Relaxed point defects in Al3Sb2Te2Li2Br2Na (Pmc21)

Each is one defect in a periodic cell, named by the atoms that it adds and removes. Nearby atoms may have rearranged, and its site needn't be the most stable one. Unless it was free, the lattice is the bulk crystal's, which may come from another functional.

One Br vacancy (Al24Br15Li16Na8Sb16Te16, charge +1), relaxed in r2SCAN+rVV10:
95
Lattice="-8.603 0 7.1505 8.603 0 7.1505 0 22.8587 0" pbc="T T T"
Sb -0.002 1.239 2.436
Sb -2.152 20.301 2.411
Sb 2.15 20.303 2.412
Te -2.229 4.973 2.501
Te 2.228 4.972 2.5
Te 0 16.524 2.628
Br -2.12 12.805 3.097
Br 2.121 12.807 3.099
Al -2.181 2.482 3.325
Al 2.177 2.481 3.325
Al -0.002 21.576 3.325
Al -2.15 17.855 3.446
Al 2.149 17.857 3.445
Li 0 5.532 3.766
Li 0 14.028 3.844
Li -4.251 14.031 3.871
Li 4.252 14.032 3.872
Na -2.399 10.374 4.329
Na 2.397 10.378 4.331
Sb -6.448 2.53 6.005
Sb 6.446 2.533 6.006
Sb -2.149 2.565 6.01
Sb 2.148 2.564 6.01
Sb -4.291 21.617 5.994
Sb 0.001 21.624 6
Sb 4.292 21.616 5.995
Te -6.447 17.855 6.052
Te -2.147 17.852 6.06
Te 2.148 17.854 6.06
Te 6.449 17.855 6.052
Te -4.305 6.367 6.259
Te -0.001 6.417 6.293
Te 4.304 6.368 6.256
Br -0.001 14.032 6.329
Br -4.224 14.071 6.35
Br 4.226 14.073 6.351
Br 6.424 10.078 6.649
Br -6.42 10.081 6.657
Al -4.294 1.258 6.906
Al 0 1.268 6.909
Al 4.294 1.258 6.907
Al -6.449 20.336 6.879
Al -2.146 20.329 6.885
Al 2.146 20.33 6.886
Al 6.451 20.336 6.88
Al -6.432 4.971 7.038
Al 6.43 4.971 7.037
Br -2.148 10.105 7.049
Li -4.299 16.486 6.996
Li 0.001 16.458 6.986
Li 4.3 16.488 6.996
Al -2.16 5.011 7.067
Al 2.158 5.011 7.067
Br 2.149 10.106 7.052
Na -6.414 12.798 7.435
Na 6.416 12.798 7.434
Li -4.353 8.863 7.529
Li 4.358 8.863 7.525
Li 0.001 8.876 7.66
Na -2.123 12.896 7.679
Na 2.123 12.898 7.676
Sb -4.284 1.206 9.578
Sb -0.001 1.23 9.578
Sb 4.281 1.205 9.578
Sb -2.139 20.292 9.565
Sb 2.139 20.294 9.564
Te -2.16 4.996 9.679
Te 2.158 4.994 9.68
Te -4.308 16.516 9.767
Te 0.001 16.489 9.771
Te 4.308 16.515 9.767
Br -4.532 8.79 10.011
Br 4.529 8.79 10.01
Br -0.002 8.733 10.138
Br -2.17 12.832 10.445
Br 2.171 12.828 10.444
Al -2.149 2.502 10.477
Al 2.146 2.501 10.477
Al -4.295 21.557 10.475
Al 0.001 21.577 10.476
Al 4.294 21.557 10.476
Li 0 6.289 10.648
Al -2.147 17.839 10.586
Al 2.148 17.84 10.586
Li -4.29 6.379 10.654
Li 4.287 6.378 10.655
Na -2.248 10.105 10.956
Na 2.245 10.103 10.955
Li 0.001 14.021 11.098
Sb 0.002 21.62 13.148
Te -0.001 6.281 13.408
Br 0.001 14.113 13.566
Li -0.001 8.935 13.927
Al -0.002 1.26 14.063
Li 0.001 16.524 14.172

One Br vacancy (Al48Br31Li32Na16Sb32Te32, charge -1), relaxed in r2SCAN+rVV10:
191
Lattice="-8.603 0 14.301 8.603 0 14.301 0 22.8587 0" pbc="T T T"
Li 0.029 8.907 0.315
Sb 0.002 1.224 2.476
Te 0.007 16.473 2.696
Br 0.103 8.804 2.787
Al 0.003 21.579 3.377
Li 0.018 6.43 3.493
Na -2.056 10.084 3.934
Li 0.058 13.891 3.931
Na 2.148 9.943 4.496
Sb -2.152 2.562 6.043
Sb 0.003 21.641 6.049
Sb 2.15 2.599 6.051
Te -2.133 17.859 6.117
Te 2.152 17.872 6.115
Te 0.002 6.439 6.278
Br 0.099 14.048 6.417
Br -2.149 10.008 6.731
Al 0.006 1.294 6.947
Al -2.143 20.341 6.938
Al 2.151 20.349 6.936
Li 0.025 16.436 7.045
Al -2.128 5.034 7.055
Al 2.149 5.082 7.054
Na 2.157 12.199 7.301
Li -4.297 8.885 7.446
Li 0.243 9.072 7.392
Li 4.053 9.071 7.391
Na -2.083 12.703 7.458
Sb -4.301 1.231 9.622
Sb -0.001 1.237 9.622
Sb 4.302 1.237 9.622
Sb -2.149 20.307 9.62
Sb 2.151 20.306 9.62
Te -2.158 4.996 9.685
Te 2.149 5.005 9.683
Te -4.3 16.514 9.819
Te -0.004 16.515 9.825
Te 4.307 16.516 9.826
Br -4.312 8.77 9.937
Br -0.029 8.78 9.912
Br 4.325 8.778 9.913
Br 2.153 12.849 10.189
Br -2.165 12.819 10.28
Al -2.153 2.525 10.512
Al 2.15 2.529 10.504
Al -4.301 21.587 10.527
Al 0.002 21.591 10.526
Al 4.299 21.591 10.526
Li -4.306 6.378 10.619
Li -0.007 6.399 10.601
Li 4.305 6.398 10.602
Al -2.147 17.855 10.648
Al 2.151 17.85 10.644
Na 2.15 10.151 10.936
Na -6.453 10.124 11.04
Li 0.016 13.947 10.987
Li 4.289 13.947 10.987
Li -4.302 13.971 11.027
Na -2.155 10.119 11.062
Na 6.451 10.116 11.06
Sb -6.453 2.562 13.195
Sb -2.156 2.562 13.196
Sb 2.15 2.559 13.189
Sb 6.456 2.561 13.195
Sb -4.304 21.634 13.201
Sb -0.001 21.636 13.201
Sb 4.303 21.635 13.201
Te -6.451 17.866 13.267
Te -2.157 17.868 13.268
Te 2.152 17.87 13.266
Te 6.46 17.868 13.268
Te -0.004 6.347 13.391
Te 4.304 6.346 13.392
Te -4.306 6.356 13.397
Br -4.319 14.08 13.518
Br -0.011 14.084 13.492
Br 4.315 14.085 13.492
Br 2.15 10.047 13.792
Br -6.453 10.057 13.805
Br -2.167 10.049 13.87
Br 6.467 10.049 13.87
Al -4.304 1.281 14.106
Al -0.002 1.285 14.103
Al 4.303 1.284 14.103
Al -6.452 20.346 14.092
Al -2.152 20.348 14.092
Al 2.151 20.349 14.09
Al 6.454 20.348 14.092
Al -6.453 5.016 14.226
Al -2.157 5.016 14.225
Al 2.15 5.012 14.217
Al 6.457 5.015 14.225
Li -4.305 16.472 14.215
Li -0.001 16.475 14.193
Li 4.305 16.475 14.193
Li -4.332 8.908 14.617
Li 0.002 8.904 14.579
Li 4.298 8.904 14.58
Na 2.153 12.74 14.599
Na -6.452 12.714 14.708
Na -2.161 12.745 14.66
Na 6.463 12.745 14.66
Sb -4.304 1.226 16.777
Sb -0.003 1.227 16.777
Sb 4.304 1.227 16.777
Te -6.454 4.991 16.842
Te -2.169 4.999 16.845
Te 2.15 4.992 16.837
Te 6.468 4.997 16.845
Sb -6.452 20.292 16.773
Sb -2.156 20.292 16.773
Sb 2.151 20.3 16.772
Sb 6.458 20.293 16.773
Te -4.307 16.473 16.997
Te -0.002 16.503 16.976
Te 4.307 16.502 16.977
Br -4.407 8.805 17.088
Br -0.027 8.795 17.079
Br 4.327 8.795 17.08
Br 2.152 12.806 17.426
Br -6.45 12.669 17.485
Br -2.158 12.802 17.466
Br 6.463 12.804 17.466
Al -6.453 2.515 17.672
Al -2.154 2.516 17.666
Al 2.151 2.512 17.666
Al 6.455 2.514 17.666
Al -4.304 21.579 17.678
Al -0.005 21.577 17.676
Al 4.306 21.577 17.676
Li -4.323 6.431 17.794
Li -0.007 6.393 17.761
Li 4.307 6.393 17.76
Al -6.451 17.835 17.798
Al -2.162 17.835 17.798
Al 2.152 17.843 17.791
Al 6.466 17.835 17.798
Na -2.246 10.082 18.235
Na 2.15 10.1 18.223
Li -4.355 13.89 18.232
Li -0.007 13.95 18.184
Li 4.311 13.95 18.183
Sb 2.15 2.549 20.345
Sb -2.151 2.562 20.344
Sb -0.001 21.618 20.349
Sb 4.302 21.617 20.349
Te 2.151 17.847 20.411
Te -2.167 17.859 20.418
Sb -4.304 21.642 20.35
Te 0.004 6.35 20.538
Te 4.295 6.35 20.537
Te -4.306 6.439 20.578
Br -4.395 14.05 20.717
Br -0.022 14.066 20.678
Br 4.326 14.069 20.677
Br -2.158 10.005 21.033
Br 2.149 10.048 21.027
Al -4.308 1.295 21.248
Al -0.005 1.272 21.248
Al 4.306 1.271 21.248
Al -2.158 20.342 21.239
Al 2.15 20.328 21.239
Li -4.324 16.437 21.347
Li -0.011 16.466 21.34
Li 4.313 16.468 21.34
Al -2.177 5.034 21.356
Al 2.15 5.013 21.354
Li -0.007 8.885 21.748
Na -2.219 12.699 21.761
Na 2.154 12.746 21.79
Sb -0.002 1.232 23.923
Sb -2.153 20.308 23.921
Sb 2.151 20.303 23.922
Te -2.147 4.998 23.986
Te 2.15 4.99 23.977
Te 0 16.514 24.12
Br 0.008 8.77 24.239
Br -2.134 12.817 24.582
Br 2.152 12.822 24.588
Al -2.15 2.526 24.812
Al 2.15 2.517 24.812
Al -0.001 21.587 24.828
Li 0.002 6.378 24.919
Al 2.151 17.85 24.948
Al -2.153 17.855 24.949
Li 0.002 13.971 25.328
Sb 0.002 21.634 27.502
Te 0.002 6.354 27.697
Br 0.018 14.08 27.819
Al 0.002 1.281 28.406
Li 0.004 16.472 28.515

One Br vacancy (Al48Br31Li32Na16Sb32Te32, atomic moments summing to 0.2 μB), relaxed in r2SCAN+rVV10:
191
Lattice="-8.603 0 14.301 8.603 0 14.301 0 22.8587 0" pbc="T T T"
Li 0.011 8.898 0.328
Sb 0 1.224 2.471
Te 0.004 16.476 2.687
Br 0.049 8.8 2.821
Al 0.002 21.573 3.376
Li 0.003 6.394 3.457
Na -2.139 10.107 3.91
Li 0.02 13.925 3.906
Na 2.15 9.986 4.285
Sb -2.147 2.554 6.043
Sb 2.151 2.559 6.042
Sb 0.002 21.616 6.047
Te -2.141 17.85 6.116
Te 2.151 17.854 6.117
Te 0.005 6.364 6.239
Br 0.045 14.033 6.396
Br -2.173 10.054 6.725
Al -2.148 20.329 6.942
Al 2.151 20.329 6.942
Al 0.001 1.268 6.951
Li 0.01 16.441 7.044
Al -2.153 5.01 7.067
Al 2.15 5.014 7.07
Li -0.063 8.883 7.444
Li 4.361 8.883 7.445
Na 2.158 12.444 7.359
Li -4.316 8.881 7.461
Na -2.15 12.758 7.506
Sb -4.3 1.232 9.624
Sb 0 1.231 9.623
Sb 4.301 1.232 9.623
Sb -2.149 20.294 9.623
Sb 2.151 20.295 9.622
Te -2.145 5.001 9.688
Te 2.151 4.998 9.685
Te -4.301 16.5 9.829
Te -0.002 16.509 9.822
Te 4.305 16.508 9.822
Br -4.303 8.769 9.949
Br 0.025 8.797 9.915
Br 4.273 8.797 9.916
Br 2.153 12.806 10.197
Br -2.155 12.807 10.313
Al -2.148 2.52 10.514
Al 2.15 2.517 10.513
Al -4.299 21.579 10.526
Al 0.001 21.579 10.526
Al 4.3 21.58 10.526
Li -4.301 6.374 10.627
Li 0.005 6.399 10.612
Li 4.295 6.399 10.612
Al -2.151 17.839 10.647
Al 2.152 17.839 10.642
Li 0.016 13.958 11.002
Li 4.289 13.958 11.003
Na -6.453 10.11 11.081
Na -2.148 10.104 11.075
Na 6.447 10.102 11.075
Na 2.148 10.155 11.091
Li -4.306 13.965 11.051
Sb -6.452 2.559 13.195
Sb -2.151 2.56 13.196
Sb 2.151 2.559 13.193
Sb 6.452 2.56 13.196
Sb -4.3 21.621 13.199
Sb 0.001 21.621 13.198
Sb 4.302 21.621 13.198
Te -6.452 17.857 13.268
Te -2.154 17.855 13.266
Te 2.152 17.859 13.261
Te 6.456 17.855 13.266
Te -4.304 6.359 13.402
Te -0.001 6.35 13.392
Te 4.302 6.35 13.392
Br -4.321 14.071 13.543
Br 0.006 14.08 13.497
Br 4.298 14.08 13.497
Br -2.156 10.045 13.885
Br 6.456 10.045 13.885
Br -6.453 10.061 13.881
Br 2.15 10.054 13.892
Al -4.301 1.273 14.099
Al -0.001 1.273 14.098
Al 4.302 1.273 14.098
Al -6.452 20.335 14.091
Al -2.15 20.333 14.09
Al 2.151 20.336 14.089
Al 6.452 20.333 14.09
Al -6.453 5.014 14.219
Al -2.155 5.016 14.217
Al 2.151 5.013 14.214
Al 6.455 5.015 14.217
Li -4.304 16.469 14.208
Li 0.001 16.472 14.191
Li 4.301 16.472 14.192
Li -4.314 8.898 14.628
Li -0.003 8.885 14.609
Li 4.304 8.886 14.608
Na -6.45 12.736 14.744
Na -2.145 12.752 14.652
Na 2.152 12.76 14.658
Na 6.45 12.752 14.652
Sb -4.301 1.223 16.772
Sb -0.002 1.228 16.772
Sb 4.303 1.227 16.772
Te -6.453 4.99 16.839
Te -2.153 4.995 16.835
Te 2.151 4.991 16.832
Te 6.454 4.995 16.836
Sb -6.452 20.283 16.772
Sb -2.154 20.287 16.771
Sb 2.151 20.295 16.77
Sb 6.456 20.287 16.771
Te -4.303 16.476 16.986
Te 0.003 16.503 16.968
Te 4.302 16.503 16.969
Br -4.353 8.799 17.121
Br -0.004 8.767 17.097
Br 4.304 8.767 17.097
Br -2.148 12.808 17.457
Br 2.152 12.809 17.458
Br 6.453 12.809 17.458
Br -6.45 12.682 17.556
Al -6.452 2.512 17.66
Al -2.152 2.516 17.662
Al 2.151 2.513 17.663
Al 6.454 2.515 17.662
Al -4.303 21.573 17.677
Al -0.002 21.575 17.676
Al 4.305 21.575 17.676
Li -4.306 6.394 17.758
Li 0 6.372 17.771
Li 4.301 6.372 17.771
Al -6.451 17.826 17.8
Al -2.153 17.829 17.797
Al 2.152 17.84 17.794
Al 6.457 17.83 17.798
Na -2.165 10.106 18.212
Na 2.15 10.108 18.219
Li -4.317 13.925 18.205
Li 0.001 13.969 18.181
Li 4.302 13.969 18.182
Sb -2.155 2.554 20.344
Sb 2.151 2.553 20.345
Sb -4.303 21.616 20.349
Sb -0.003 21.618 20.348
Sb 4.305 21.617 20.348
Te -2.159 17.85 20.416
Te 2.151 17.859 20.413
Te 0.002 6.349 20.545
Te 4.299 6.349 20.545
Te -4.307 6.364 20.54
Br -4.339 14.036 20.696
Br 0.002 14.087 20.67
Br 4.301 14.087 20.67
Br -2.132 10.053 21.027
Br 2.15 10.054 21.027
Al -2.153 20.329 21.243
Al 2.151 20.336 21.241
Al -4.303 1.268 21.252
Al -0.003 1.27 21.252
Al 4.304 1.27 21.251
Li -4.31 16.442 21.345
Al -2.149 5.011 21.368
Al 2.151 5.008 21.372
Li 0 16.48 21.354
Li 4.302 16.48 21.353
Li 0.012 8.881 21.762
Na -2.148 12.756 21.808
Na 2.152 12.752 21.806
Sb -0.002 1.232 23.925
Sb -2.152 20.295 23.924
Sb 2.151 20.296 23.923
Te -2.158 5.001 23.988
Te 2.15 4.993 23.99
Te 0.003 16.5 24.13
Br 0 8.769 24.25
Br -2.144 12.806 24.614
Br 2.152 12.807 24.61
Al -2.154 2.52 24.815
Al 2.151 2.515 24.815
Al -0.002 21.58 24.827
Li -0.001 6.374 24.928
Al -2.149 17.839 24.948
Al 2.152 17.84 24.95
Li 0.006 13.965 25.352
Sb -0.001 21.621 27.5
Te 0.001 6.36 27.704
Br 0.022 14.071 27.844
Al 0 1.273 28.401
Li 0.003 16.469 28.51
